Relaxed structures from a DFT study of the reaction Si2H6(g) → Si2H5* + H* (dissociative adsorption) at the two atoms of one dimer (bare Si and bare Si) on clean Si(001)-2×1, with one As atom in the nearest like top site that isn't bonded to the site

They can include metastable forms and reference structures, such as a clean host or a free molecule. Learned potentials proposed many of the starting structures, and made any amorphous part.

A slab (AsH32Si111, net moment 1 μB), relaxed in r2SCAN+rVV10 with the first 64 atoms held:
144
Lattice="15.3748 0 0 0 15.3748 0 0 0 27.5" pbc="T T F"
H 1.922 0.789 6
H 5.766 0.789 6
H 9.609 0.789 6
H 13.453 0.789 6
H 1.922 3.055 6
H 5.766 3.055 6
H 9.609 3.055 6
H 13.453 3.055 6
H 1.922 4.633 6
H 5.766 4.633 6
H 9.609 4.633 6
H 13.453 4.633 6
H 1.922 6.899 6
H 5.766 6.899 6
H 9.609 6.899 6
H 13.453 6.899 6
H 1.922 8.476 6
H 5.766 8.476 6
H 9.609 8.476 6
H 13.453 8.476 6
H 1.922 10.742 6
H 5.766 10.742 6
H 9.609 10.742 6
H 13.453 10.742 6
H 1.922 12.32 6
H 5.766 12.32 6
H 9.609 12.32 6
H 13.453 12.32 6
H 1.922 14.586 6
H 5.766 14.586 6
H 9.609 14.586 6
H 13.453 14.586 6
Si 1.922 1.922 6.968
Si 5.766 1.922 6.968
Si 9.609 1.922 6.968
Si 13.453 1.922 6.968
Si 1.922 5.766 6.968
Si 5.766 5.766 6.968
Si 9.609 5.766 6.968
Si 13.453 5.766 6.968
Si 1.922 9.609 6.968
Si 5.766 9.609 6.968
Si 9.609 9.609 6.968
Si 13.453 9.609 6.968
Si 1.922 13.453 6.968
Si 5.766 13.453 6.968
Si 9.609 13.453 6.968
Si 13.453 13.453 6.968
Si 0 1.922 8.327
Si 3.844 1.922 8.327
Si 7.687 1.922 8.327
Si 11.531 1.922 8.327
Si 0 5.766 8.327
Si 3.844 5.766 8.327
Si 7.687 5.766 8.327
Si 11.531 5.766 8.327
Si 0 9.609 8.327
Si 3.844 9.609 8.327
Si 7.687 9.609 8.327
Si 11.531 9.609 8.327
Si 0 13.453 8.327
Si 3.844 13.453 8.327
Si 7.687 13.453 8.327
Si 11.531 13.453 8.327
Si 3.866 0.001 9.688
Si 7.629 0.001 9.686
Si 15.313 -0.001 9.681
Si 3.906 3.844 9.679
Si 7.663 3.844 9.679
Si 11.594 3.844 9.674
Si 15.361 3.844 9.686
Si 3.866 7.686 9.688
Si 7.629 7.687 9.686
Si 11.546 7.689 9.685
Si 15.313 7.688 9.681
Si 3.906 11.531 9.681
Si 7.671 11.531 9.685
Si 11.593 11.531 9.683
Si 15.356 11.531 9.688
Si 11.546 15.373 9.685
Si 1.893 0 10.939
Si 1.954 3.844 10.943
Si 9.637 3.844 10.921
Si 1.893 7.687 10.939
Si 1.952 11.531 10.941
Si 9.639 11.531 10.942
Si 9.584 7.69 10.951
Si 9.584 15.372 10.952
Si 5.786 3.844 11.139
Si 13.477 3.844 11.134
Si 13.425 7.695 11.137
Si 5.792 11.531 11.14
Si 13.477 11.531 11.146
Si 13.425 15.368 11.138
Si 5.744 0.006 11.15
Si 5.744 7.681 11.15
Si 9.58 1.935 12.247
Si 9.58 5.753 12.247
Si 1.924 1.92 12.268
Si 1.924 5.767 12.269
Si 1.919 9.608 12.266
Si 9.604 9.614 12.276
Si 9.604 13.447 12.277
Si 1.919 13.454 12.267
Si 13.466 1.921 12.536
Si 13.465 5.767 12.536
Si 5.761 9.61 12.549
Si 5.761 13.452 12.549
Si 5.776 1.933 12.561
Si 5.776 5.755 12.561
Si 13.446 9.61 12.559
Si 13.446 13.453 12.558
Si 0.109 1.81 13.804
Si 7.828 1.907 13.78
Si 11.417 1.948 13.755
Si 3.74 2.031 13.805
Si 3.741 5.658 13.805
Si 11.417 5.741 13.755
Si 7.828 5.78 13.781
Si 0.108 5.876 13.804
Si 0.105 9.501 13.803
Si 7.783 9.502 13.807
Si 3.734 9.717 13.802
Si 11.416 9.73 13.817
Si 3.734 13.347 13.803
Si 11.417 13.333 13.817
Si 0.104 13.56 13.804
Si 7.783 13.559 13.807
Si 2.853 0.003 14.538
Si 0.986 3.843 14.536
Si 2.853 7.686 14.538
Si 10.487 7.724 14.537
Si 0.99 11.531 14.536
Si 10.488 15.34 14.537
Si 8.67 11.531 14.557
Si 10.639 3.844 14.903
Si 8.275 0.044 15.207
As 8.234 3.844 15.186
Si 8.274 7.643 15.209
Si 3.208 3.844 15.26
Si 0.628 7.689 15.265
Si 3.213 11.532 15.261
Si 10.896 11.531 15.281
Si 0.628 15.372 15.266

A slab (AsH38Si113, net moment 1 μB), relaxed in r2SCAN+rVV10 with the first 64 atoms held:
152
Lattice="15.3748 0 0 0 15.3748 0 0 0 27.5" pbc="T T F"
H 1.922 0.789 6
H 5.766 0.789 6
H 9.609 0.789 6
H 13.453 0.789 6
H 1.922 3.055 6
H 5.766 3.055 6
H 9.609 3.055 6
H 13.453 3.055 6
H 1.922 4.633 6
H 5.766 4.633 6
H 9.609 4.633 6
H 13.453 4.633 6
H 1.922 6.899 6
H 5.766 6.899 6
H 9.609 6.899 6
H 13.453 6.899 6
H 1.922 8.476 6
H 5.766 8.476 6
H 9.609 8.476 6
H 13.453 8.476 6
H 1.922 10.742 6
H 5.766 10.742 6
H 9.609 10.742 6
H 13.453 10.742 6
H 1.922 12.32 6
H 5.766 12.32 6
H 9.609 12.32 6
H 13.453 12.32 6
H 1.922 14.586 6
H 5.766 14.586 6
H 9.609 14.586 6
H 13.453 14.586 6
Si 1.922 1.922 6.968
Si 5.766 1.922 6.968
Si 9.609 1.922 6.968
Si 13.453 1.922 6.968
Si 1.922 5.766 6.968
Si 5.766 5.766 6.968
Si 9.609 5.766 6.968
Si 13.453 5.766 6.968
Si 1.922 9.609 6.968
Si 5.766 9.609 6.968
Si 9.609 9.609 6.968
Si 13.453 9.609 6.968
Si 1.922 13.453 6.968
Si 5.766 13.453 6.968
Si 9.609 13.453 6.968
Si 13.453 13.453 6.968
Si 0 1.922 8.327
Si 3.844 1.922 8.327
Si 7.687 1.922 8.327
Si 11.531 1.922 8.327
Si 0 5.766 8.327
Si 3.844 5.766 8.327
Si 7.687 5.766 8.327
Si 11.531 5.766 8.327
Si 0 9.609 8.327
Si 3.844 9.609 8.327
Si 7.687 9.609 8.327
Si 11.531 9.609 8.327
Si 0 13.453 8.327
Si 3.844 13.453 8.327
Si 7.687 13.453 8.327
Si 11.531 13.453 8.327
Si 3.869 0.001 9.69
Si 7.631 0 9.686
Si 3.895 3.843 9.679
Si 7.658 3.841 9.675
Si 11.591 3.845 9.679
Si 15.353 3.845 9.69
Si 3.866 7.685 9.688
Si 7.647 7.685 9.687
Si 11.561 7.688 9.684
Si 15.313 7.687 9.68
Si 3.894 11.533 9.679
Si 7.667 11.535 9.679
Si 11.586 11.531 9.688
Si 15.342 11.533 9.687
Si 11.549 15.372 9.687
Si 15.319 15.373 9.68
Si 1.898 -0.001 10.943
Si 1.946 3.847 10.949
Si 9.626 3.839 10.918
Si 1.892 7.684 10.937
Si 1.937 11.536 10.936
Si 9.625 11.535 10.945
Si 9.604 7.686 10.954
Si 9.584 15.372 10.954
Si 5.78 3.834 11.129
Si 13.473 3.855 11.148
Si 5.758 7.677 11.135
Si 13.435 7.692 11.147
Si 5.786 11.543 11.125
Si 13.433 15.367 11.136
Si 5.75 0.007 11.153
Si 13.469 11.522 11.157
Si 9.589 1.934 12.246
Si 9.647 5.745 12.249
Si 1.905 9.614 12.248
Si 1.929 1.92 12.269
Si 1.924 5.768 12.274
Si 9.662 9.614 12.268
Si 1.924 13.452 12.271
Si 9.61 13.451 12.288
Si 13.476 1.919 12.531
Si 5.761 5.75 12.54
Si 5.744 9.615 12.513
Si 5.784 1.933 12.566
Si 13.458 5.773 12.565
Si 13.44 9.603 12.578
Si 5.767 13.452 12.554
Si 13.456 13.453 12.557
Si 11.431 1.948 13.746
Si 7.82 5.663 13.739
Si 3.712 9.716 13.744
Si 0.117 1.818 13.806
Si 7.842 1.905 13.784
Si 3.747 2.027 13.803
Si 3.732 5.665 13.79
Si 11.409 5.828 13.8
Si 0.115 5.898 13.819
Si 0.11 9.486 13.808
Si 7.771 9.619 13.757
Si 11.402 9.623 13.834
Si 3.741 13.339 13.807
Si 11.432 13.338 13.822
Si 0.112 13.553 13.81
Si 7.785 13.579 13.826
Si 0.989 3.86 14.53
Si 8.764 7.653 14.528
Si 1 11.516 14.526
Si 8.751 11.584 14.548
Si 10.503 15.345 14.54
Si 2.862 15.372 14.54
Si 2.932 7.695 14.662
Si 10.722 3.861 14.899
Si 8.288 0.057 15.223
Si 3.213 3.847 15.243
As 8.302 3.822 15.206
Si 10.96 7.706 15.179
Si 3.228 11.505 15.243
Si 10.955 11.499 15.244
Si 0.639 -0.001 15.26
Si 0.628 7.697 15.319
H 3.906 7.98 16.114
H 6.957 6.657 16.821
Si 4.043 7.537 17.592
H 6.853 8.949 17.611
H 3.411 6.204 17.688
Si 6.371 7.565 17.842
H 3.292 8.566 18.344
H 6.747 7.111 19.202

A slab (AsH38Si113, net moment 1 μB), relaxed in r2SCAN+rVV10 with the first 64 atoms held:
152
Lattice="15.3748 0 0 0 15.3748 0 0 0 27.5" pbc="T T F"
H 1.922 0.789 6
H 5.766 0.789 6
H 9.609 0.789 6
H 13.453 0.789 6
H 1.922 3.055 6
H 5.766 3.055 6
H 9.609 3.055 6
H 13.453 3.055 6
H 1.922 4.633 6
H 5.766 4.633 6
H 9.609 4.633 6
H 13.453 4.633 6
H 1.922 6.899 6
H 5.766 6.899 6
H 9.609 6.899 6
H 13.453 6.899 6
H 1.922 8.476 6
H 5.766 8.476 6
H 9.609 8.476 6
H 13.453 8.476 6
H 1.922 10.742 6
H 5.766 10.742 6
H 9.609 10.742 6
H 13.453 10.742 6
H 1.922 12.32 6
H 5.766 12.32 6
H 9.609 12.32 6
H 13.453 12.32 6
H 1.922 14.586 6
H 5.766 14.586 6
H 9.609 14.586 6
H 13.453 14.586 6
Si 1.922 1.922 6.968
Si 5.766 1.922 6.968
Si 9.609 1.922 6.968
Si 13.453 1.922 6.968
Si 1.922 5.766 6.968
Si 5.766 5.766 6.968
Si 9.609 5.766 6.968
Si 13.453 5.766 6.968
Si 1.922 9.609 6.968
Si 5.766 9.609 6.968
Si 9.609 9.609 6.968
Si 13.453 9.609 6.968
Si 1.922 13.453 6.968
Si 5.766 13.453 6.968
Si 9.609 13.453 6.968
Si 13.453 13.453 6.968
Si 0 1.922 8.327
Si 3.844 1.922 8.327
Si 7.687 1.922 8.327
Si 11.531 1.922 8.327
Si 0 5.766 8.327
Si 3.844 5.766 8.327
Si 7.687 5.766 8.327
Si 11.531 5.766 8.327
Si 0 9.609 8.327
Si 3.844 9.609 8.327
Si 7.687 9.609 8.327
Si 11.531 9.609 8.327
Si 0 13.453 8.327
Si 3.844 13.453 8.327
Si 7.687 13.453 8.327
Si 11.531 13.453 8.327
Si 3.867 0.001 9.689
Si 7.633 0 9.689
Si 15.312 -0.001 9.682
Si 3.906 3.844 9.679
Si 7.662 3.844 9.679
Si 11.591 3.844 9.676
Si 15.36 3.844 9.686
Si 3.867 7.686 9.687
Si 7.634 7.687 9.688
Si 11.55 7.687 9.683
Si 15.314 7.688 9.681
Si 3.906 11.532 9.679
Si 7.672 11.531 9.684
Si 11.592 11.532 9.681
Si 15.353 11.532 9.685
Si 11.544 15.373 9.689
Si 1.892 0.002 10.94
Si 1.955 3.846 10.943
Si 9.634 3.842 10.924
Si 1.894 7.689 10.938
Si 1.949 11.536 10.934
Si 9.64 11.531 10.941
Si 9.593 7.685 10.952
Si 9.584 15.366 10.963
Si 5.786 3.844 11.139
Si 13.476 3.844 11.133
Si 5.746 7.68 11.147
Si 13.426 7.697 11.138
Si 5.791 11.532 11.136
Si 13.476 11.533 11.144
Si 13.423 15.367 11.14
Si 5.746 0.007 11.151
Si 1.923 1.923 12.269
Si 9.579 1.934 12.251
Si 1.925 5.77 12.27
Si 9.581 5.751 12.252
Si 1.914 9.616 12.257
Si 9.613 9.609 12.263
Si 9.601 13.44 12.286
Si 1.916 13.454 12.266
Si 13.462 1.922 12.537
Si 13.466 5.767 12.534
Si 5.762 9.61 12.541
Si 5.763 13.451 12.548
Si 5.777 1.933 12.562
Si 5.776 5.755 12.56
Si 13.439 9.614 12.557
Si 13.436 13.451 12.56
Si 0.107 1.812 13.804
Si 7.826 1.906 13.786
Si 11.415 1.945 13.758
Si 3.741 2.032 13.804
Si 3.743 5.659 13.806
Si 11.421 5.741 13.758
Si 7.824 5.78 13.785
Si 0.108 5.876 13.804
Si 0.102 9.508 13.797
Si 7.804 9.516 13.761
Si 3.73 9.72 13.784
Si 11.412 9.751 13.819
Si 3.734 13.348 13.797
Si 11.41 13.317 13.827
Si 7.789 13.546 13.8
Si 0.099 13.559 13.804
Si 2.852 0.002 14.534
Si 0.986 3.844 14.538
Si 2.855 7.69 14.53
Si 10.502 7.735 14.52
Si 0.989 11.533 14.542
Si 10.488 15.33 14.53
Si 8.587 11.523 14.71
Si 10.642 3.845 14.906
Si 8.276 0.034 15.196
As 8.236 3.845 15.189
Si 8.284 7.664 15.179
Si 3.208 3.846 15.26
Si 0.63 7.695 15.259
Si 3.224 11.529 15.256
Si 10.909 11.532 15.33
Si 0.627 15.372 15.264
H 5.357 8.938 16.198
H 7.629 11.504 16.216
Si 5.805 9.238 17.58
Si 7.608 10.742 17.58
H 8.94 10.119 17.712
H 6.274 7.998 18.245
H 4.686 9.839 18.348
H 7.475 11.883 18.52

A slab (AsH38Si113, net moment 1 μB), relaxed in r2SCAN+rVV10 with the first 64 atoms held:
152
Lattice="15.3748 0 0 0 15.3748 0 0 0 27.5" pbc="T T F"
H 1.922 0.789 6
H 5.766 0.789 6
H 9.609 0.789 6
H 13.453 0.789 6
H 1.922 3.055 6
H 5.766 3.055 6
H 9.609 3.055 6
H 13.453 3.055 6
H 1.922 4.633 6
H 5.766 4.633 6
H 9.609 4.633 6
H 13.453 4.633 6
H 1.922 6.899 6
H 5.766 6.899 6
H 9.609 6.899 6
H 13.453 6.899 6
H 1.922 8.476 6
H 5.766 8.476 6
H 9.609 8.476 6
H 13.453 8.476 6
H 1.922 10.742 6
H 5.766 10.742 6
H 9.609 10.742 6
H 13.453 10.742 6
H 1.922 12.32 6
H 5.766 12.32 6
H 9.609 12.32 6
H 13.453 12.32 6
H 1.922 14.586 6
H 5.766 14.586 6
H 9.609 14.586 6
H 13.453 14.586 6
Si 1.922 1.922 6.968
Si 5.766 1.922 6.968
Si 9.609 1.922 6.968
Si 13.453 1.922 6.968
Si 1.922 5.766 6.968
Si 5.766 5.766 6.968
Si 9.609 5.766 6.968
Si 13.453 5.766 6.968
Si 1.922 9.609 6.968
Si 5.766 9.609 6.968
Si 9.609 9.609 6.968
Si 13.453 9.609 6.968
Si 1.922 13.453 6.968
Si 5.766 13.453 6.968
Si 9.609 13.453 6.968
Si 13.453 13.453 6.968
Si 0 1.922 8.327
Si 3.844 1.922 8.327
Si 7.687 1.922 8.327
Si 11.531 1.922 8.327
Si 0 5.766 8.327
Si 3.844 5.766 8.327
Si 7.687 5.766 8.327
Si 11.531 5.766 8.327
Si 0 9.609 8.327
Si 3.844 9.609 8.327
Si 7.687 9.609 8.327
Si 11.531 9.609 8.327
Si 0 13.453 8.327
Si 3.844 13.453 8.327
Si 7.687 13.453 8.327
Si 11.531 13.453 8.327
Si 3.867 0.001 9.688
Si 7.633 0 9.688
Si 11.548 0 9.684
Si 15.314 -0.001 9.682
Si 3.904 3.844 9.679
Si 7.661 3.844 9.678
Si 11.591 3.844 9.675
Si 15.359 3.844 9.685
Si 3.866 7.686 9.688
Si 7.632 7.687 9.688
Si 11.546 7.688 9.686
Si 15.313 7.688 9.682
Si 3.906 11.531 9.679
Si 7.673 11.532 9.685
Si 11.593 11.531 9.681
Si 15.355 11.531 9.688
Si 1.894 -0.001 10.94
Si 1.953 3.844 10.942
Si 9.633 3.845 10.922
Si 1.893 7.687 10.939
Si 1.953 11.531 10.939
Si 9.641 11.533 10.942
Si 9.59 -0.001 10.954
Si 9.587 7.69 10.957
Si 5.746 0.005 11.15
Si 5.784 3.845 11.137
Si 13.474 3.844 11.134
Si 5.745 7.68 11.149
Si 13.424 7.695 11.138
Si 5.79 11.531 11.136
Si 13.476 11.531 11.145
Si 13.425 15.366 11.138
Si 9.578 1.936 12.248
Si 1.922 1.92 12.268
Si 1.922 5.766 12.269
Si 9.579 5.752 12.251
Si 1.917 9.609 12.266
Si 9.606 9.616 12.273
Si 1.92 13.452 12.269
Si 9.612 13.451 12.273
Si 13.462 1.921 12.535
Si 13.461 5.767 12.536
Si 5.76 9.612 12.544
Si 5.764 13.449 12.547
Si 5.773 1.934 12.557
Si 5.775 5.754 12.56
Si 13.437 9.61 12.557
Si 13.438 13.451 12.559
Si 0.106 1.81 13.803
Si 7.821 1.909 13.779
Si 11.415 1.945 13.756
Si 3.739 2.03 13.803
Si 3.74 5.656 13.804
Si 11.414 5.741 13.759
Si 7.824 5.781 13.785
Si 0.105 5.875 13.804
Si 0.099 9.501 13.8
Si 7.794 9.514 13.778
Si 3.734 9.715 13.799
Si 11.41 9.742 13.82
Si 3.738 13.344 13.804
Si 11.415 13.317 13.828
Si 7.803 13.547 13.775
Si 0.1 13.557 13.801
Si 2.853 0 14.534
Si 0.984 3.843 14.536
Si 2.853 7.685 14.534
Si 10.485 7.731 14.527
Si 0.983 11.528 14.538
Si 10.489 15.331 14.525
Si 8.594 11.529 14.702
Si 10.639 3.842 14.906
Si 8.269 0.036 15.185
As 8.233 3.843 15.186
Si 8.271 7.659 15.188
Si 3.206 3.843 15.26
Si 0.627 7.69 15.262
Si 3.21 11.528 15.26
Si 10.913 11.525 15.325
Si 0.627 15.369 15.261
H 7.826 11.352 16.282
H 6.111 13.041 16.534
Si 7.097 12.267 17.318
H 9.921 13.703 17.64
H 6.413 11.222 18.12
Si 8.74 13.456 18.493
H 8.141 14.726 18.967
H 9.126 12.614 19.654

A slab (AsH40Si113, net moment 1 μB), relaxed in r2SCAN+rVV10 with the first 64 atoms held:
154
Lattice="15.3748 0 0 0 15.3748 0 0 0 27.5" pbc="T T F"
H 1.922 0.789 6
H 5.766 0.789 6
H 9.609 0.789 6
H 13.453 0.789 6
H 1.922 3.055 6
H 5.766 3.055 6
H 9.609 3.055 6
H 13.453 3.055 6
H 1.922 4.633 6
H 5.766 4.633 6
H 9.609 4.633 6
H 13.453 4.633 6
H 1.922 6.899 6
H 5.766 6.899 6
H 9.609 6.899 6
H 13.453 6.899 6
H 1.922 8.476 6
H 5.766 8.476 6
H 9.609 8.476 6
H 13.453 8.476 6
H 1.922 10.742 6
H 5.766 10.742 6
H 9.609 10.742 6
H 13.453 10.742 6
H 1.922 12.32 6
H 5.766 12.32 6
H 9.609 12.32 6
H 13.453 12.32 6
H 1.922 14.586 6
H 5.766 14.586 6
H 9.609 14.586 6
H 13.453 14.586 6
Si 1.922 1.922 6.968
Si 5.766 1.922 6.968
Si 9.609 1.922 6.968
Si 13.453 1.922 6.968
Si 1.922 5.766 6.968
Si 5.766 5.766 6.968
Si 9.609 5.766 6.968
Si 13.453 5.766 6.968
Si 1.922 9.609 6.968
Si 5.766 9.609 6.968
Si 9.609 9.609 6.968
Si 13.453 9.609 6.968
Si 1.922 13.453 6.968
Si 5.766 13.453 6.968
Si 9.609 13.453 6.968
Si 13.453 13.453 6.968
Si 0 1.922 8.327
Si 3.844 1.922 8.327
Si 7.687 1.922 8.327
Si 11.531 1.922 8.327
Si 0 5.766 8.327
Si 3.844 5.766 8.327
Si 7.687 5.766 8.327
Si 11.531 5.766 8.327
Si 0 9.609 8.327
Si 3.844 9.609 8.327
Si 7.687 9.609 8.327
Si 11.531 9.609 8.327
Si 0 13.453 8.327
Si 3.844 13.453 8.327
Si 7.687 13.453 8.327
Si 11.531 13.453 8.327
Si 3.862 0.002 9.689
Si 15.335 0.001 9.682
Si 3.883 3.843 9.683
Si 7.653 3.844 9.681
Si 11.589 3.846 9.681
Si 15.359 3.844 9.687
Si 3.859 7.683 9.683
Si 7.636 7.687 9.685
Si 11.572 7.686 9.676
Si 15.34 7.685 9.683
Si 3.877 11.535 9.68
Si 7.653 11.532 9.678
Si 11.594 11.533 9.677
Si 15.36 11.531 9.683
Si 7.631 15.373 9.694
Si 11.55 15.37 9.693
Si 9.624 3.853 10.929
Si 9.608 7.676 10.93
Si 9.628 11.531 10.921
Si 1.906 0.004 10.964
Si 1.938 3.844 10.965
Si 1.909 7.686 10.968
Si 1.935 11.533 10.966
Si 9.585 15.368 10.972
Si 13.44 0.007 11.125
Si 5.771 3.838 11.131
Si 13.473 3.848 11.138
Si 5.743 7.671 11.131
Si 13.449 7.677 11.127
Si 5.769 11.544 11.122
Si 13.478 11.529 11.134
Si 5.743 0.014 11.151
Si 9.65 9.609 12.219
Si 1.922 1.923 12.286
Si 9.584 1.941 12.259
Si 1.921 5.764 12.287
Si 9.61 5.766 12.257
Si 1.921 9.611 12.283
Si 9.583 13.421 12.288
Si 1.914 13.456 12.281
Si 13.478 1.925 12.538
Si 5.743 5.75 12.547
Si 13.468 5.763 12.548
Si 5.706 9.61 12.498
Si 13.492 9.6 12.526
Si 5.722 13.458 12.543
Si 13.491 13.461 12.524
Si 5.755 1.937 12.567
Si 7.78 9.552 13.638
Si 7.805 5.708 13.745
Si 11.446 9.589 13.737
Si 0.114 1.82 13.814
Si 7.817 1.933 13.781
Si 3.729 2.031 13.816
Si 11.423 1.975 13.755
Si 3.729 5.655 13.814
Si 11.405 5.763 13.762
Si 0.111 5.868 13.811
Si 0.117 9.501 13.806
Si 3.723 9.716 13.813
Si 3.714 13.357 13.811
Si 11.457 13.426 13.76
Si 0.113 13.568 13.811
Si 7.748 13.565 13.801
Si 2.857 0.01 14.534
Si 10.47 0.01 14.542
Si 0.981 3.845 14.53
Si 2.871 7.684 14.53
Si 0.959 11.534 14.521
Si 8.457 11.518 14.713
Si 8.4 7.678 14.936
Si 10.695 3.862 14.971
Si 10.806 7.693 14.974
Si 10.841 11.503 14.96
Si 8.261 0.05 15.187
As 8.26 3.846 15.207
Si 0.634 0.006 15.271
Si 3.2 3.843 15.272
Si 0.647 7.686 15.259
Si 3.18 11.538 15.259
H 5.753 10.788 16.333
H 11.222 3.84 16.365
H 11.309 7.71 16.38
H 8.106 11.275 16.399
H 11.223 11.501 16.401
Si 7.487 8.131 17.047
Si 6.964 10.422 17.11
H 6.161 7.485 17.252
H 8.368 7.816 18.2
H 6.966 11.108 18.427

A slab (AsH38Si113, net moment 1 μB), relaxed in r2SCAN+rVV10 with the first 64 atoms held:
152
Lattice="15.3748 0 0 0 15.3748 0 0 0 27.5" pbc="T T F"
H 1.922 0.789 6
H 5.766 0.789 6
H 9.609 0.789 6
H 13.453 0.789 6
H 1.922 3.055 6
H 5.766 3.055 6
H 9.609 3.055 6
H 13.453 3.055 6
H 1.922 4.633 6
H 5.766 4.633 6
H 9.609 4.633 6
H 13.453 4.633 6
H 1.922 6.899 6
H 5.766 6.899 6
H 9.609 6.899 6
H 13.453 6.899 6
H 1.922 8.476 6
H 5.766 8.476 6
H 9.609 8.476 6
H 13.453 8.476 6
H 1.922 10.742 6
H 5.766 10.742 6
H 9.609 10.742 6
H 13.453 10.742 6
H 1.922 12.32 6
H 5.766 12.32 6
H 9.609 12.32 6
H 13.453 12.32 6
H 1.922 14.586 6
H 5.766 14.586 6
H 9.609 14.586 6
H 13.453 14.586 6
Si 1.922 1.922 6.968
Si 5.766 1.922 6.968
Si 9.609 1.922 6.968
Si 13.453 1.922 6.968
Si 1.922 5.766 6.968
Si 5.766 5.766 6.968
Si 9.609 5.766 6.968
Si 13.453 5.766 6.968
Si 1.922 9.609 6.968
Si 5.766 9.609 6.968
Si 9.609 9.609 6.968
Si 13.453 9.609 6.968
Si 1.922 13.453 6.968
Si 5.766 13.453 6.968
Si 9.609 13.453 6.968
Si 13.453 13.453 6.968
Si 0 1.922 8.327
Si 3.844 1.922 8.327
Si 7.687 1.922 8.327
Si 11.531 1.922 8.327
Si 0 5.766 8.327
Si 3.844 5.766 8.327
Si 7.687 5.766 8.327
Si 11.531 5.766 8.327
Si 0 9.609 8.327
Si 3.844 9.609 8.327
Si 7.687 9.609 8.327
Si 11.531 9.609 8.327
Si 0 13.453 8.327
Si 3.844 13.453 8.327
Si 7.687 13.453 8.327
Si 11.531 13.453 8.327
Si 3.869 0 9.693
Si 7.633 -0.001 9.693
Si 15.312 -0.001 9.681
Si 3.902 3.843 9.678
Si 7.663 3.845 9.681
Si 11.583 3.846 9.682
Si 15.354 3.844 9.686
Si 3.867 7.685 9.687
Si 7.638 7.686 9.684
Si 11.561 7.684 9.676
Si 15.318 7.687 9.68
Si 3.9 11.534 9.676
Si 7.671 11.534 9.682
Si 11.591 11.533 9.681
Si 15.353 11.531 9.687
Si 11.538 15.372 9.691
Si 1.892 0 10.94
Si 1.951 3.843 10.941
Si 9.626 3.854 10.941
Si 1.896 7.688 10.941
Si 9.602 7.684 10.934
Si 1.95 11.532 10.939
Si 9.636 11.541 10.94
Si 9.58 15.367 10.974
Si 5.783 3.837 11.135
Si 13.471 3.846 11.138
Si 5.749 7.679 11.141
Si 13.433 7.691 11.134
Si 5.785 11.543 11.125
Si 13.475 11.529 11.144
Si 13.422 15.367 11.135
Si 5.75 0.003 11.161
Si 9.667 9.61 12.224
Si 1.924 1.921 12.269
Si 9.582 1.939 12.26
Si 1.922 5.765 12.268
Si 9.609 5.771 12.259
Si 1.921 9.611 12.267
Si 9.599 13.44 12.307
Si 1.915 13.453 12.267
Si 13.461 1.919 12.535
Si 5.766 5.751 12.549
Si 13.452 5.767 12.542
Si 5.75 9.621 12.517
Si 13.436 9.606 12.549
Si 5.779 1.933 12.569
Si 5.768 13.445 12.564
Si 13.433 13.453 12.553
Si 7.823 9.583 13.668
Si 0.105 1.813 13.802
Si 7.831 1.903 13.795
Si 11.419 1.941 13.761
Si 3.74 2.033 13.806
Si 3.739 5.653 13.804
Si 7.818 5.719 13.764
Si 11.406 5.783 13.768
Si 0.103 5.873 13.8
Si 0.094 9.499 13.79
Si 3.739 9.723 13.802
Si 11.405 9.689 13.791
Si 3.731 13.349 13.802
Si 11.421 13.306 13.835
Si 7.791 13.53 13.837
Si 0.09 13.564 13.795
Si 2.852 0.005 14.537
Si 0.985 3.844 14.536
Si 2.863 7.688 14.531
Si 0.961 11.532 14.522
Si 10.501 15.321 14.54
Si 8.661 11.516 14.723
Si 10.686 3.854 14.908
Si 8.418 7.689 14.946
Si 10.826 7.728 14.966
Si 8.287 0.035 15.205
As 8.269 3.837 15.206
Si 0.638 7.692 15.249
Si 3.18 11.537 15.249
Si 3.208 3.844 15.265
Si 10.981 11.485 15.308
Si 0.625 15.372 15.257
H 5.747 10.742 16.306
H 11.319 7.706 16.375
H 8.071 11.305 16.404
Si 7.507 8.15 17.056
Si 6.968 10.437 17.094
H 6.188 7.486 17.258
H 8.388 7.827 18.208
H 6.899 11.092 18.425
